Relaxed crystal structures

Li4OCl2 (I4/mmm), relaxed in r2SCAN:
{"group": "I4/mmm", "cell": {"a": 3.809, "c": 12.74}, "sites": [["Li", "4c", 0, 0.5, 0], ["Li", "4e", 0, 0, 0.1492], ["O", "2a", 0, 0, 0], ["Cl", "4e", 0, 0, 0.3469]]}

Na4OI2 (I4/mmm), relaxed in r2SCAN:
{"group": "I4/mmm", "cell": {"a": 4.634, "c": 15.889}, "sites": [["Na", "4c", 0, 0.5, 0], ["Na", "4e", 0, 0, 0.1425], ["O", "2a", 0, 0, 0], ["I", "4e", 0, 0, 0.348]]}

K4OI2 (I4/mmm), relaxed in r2SCAN:
{"group": "I4/mmm", "cell": {"a": 5.269, "c": 17.491}, "sites": [["K", "4c", 0, 0.5, 0], ["K", "4e", 0, 0, 0.1467], ["O", "2a", 0, 0, 0], ["I", "4e", 0, 0, 0.353]]}

Rb4OI2 (I4/mmm), relaxed in r2SCAN:
{"group": "I4/mmm", "cell": {"a": 5.56, "c": 18.276}, "sites": [["Rb", "4c", 0, 0.5, 0], ["Rb", "4e", 0, 0, 0.1475], ["O", "2a", 0, 0, 0], ["I", "4e", 0, 0, 0.3552]]}

Na4OBr2 (I4/mmm), relaxed in r2SCAN:
{"group": "I4/mmm", "cell": {"a": 4.477, "c": 14.807}, "sites": [["Na", "4c", 0, 0.5, 0], ["Na", "4e", 0, 0, 0.1526], ["O", "2a", 0, 0, 0], ["Br", "4e", 0, 0, 0.3496]]}

Na3OBr (Pm-3m), relaxed in r2SCAN:
{"group": "Pm-3m", "cell": {"a": 4.528}, "sites": [["Na", "3d", 0.5, 0, 0], ["O", "1a", 0, 0, 0], ["Br", "1b", 0.5, 0.5, 0.5]]}
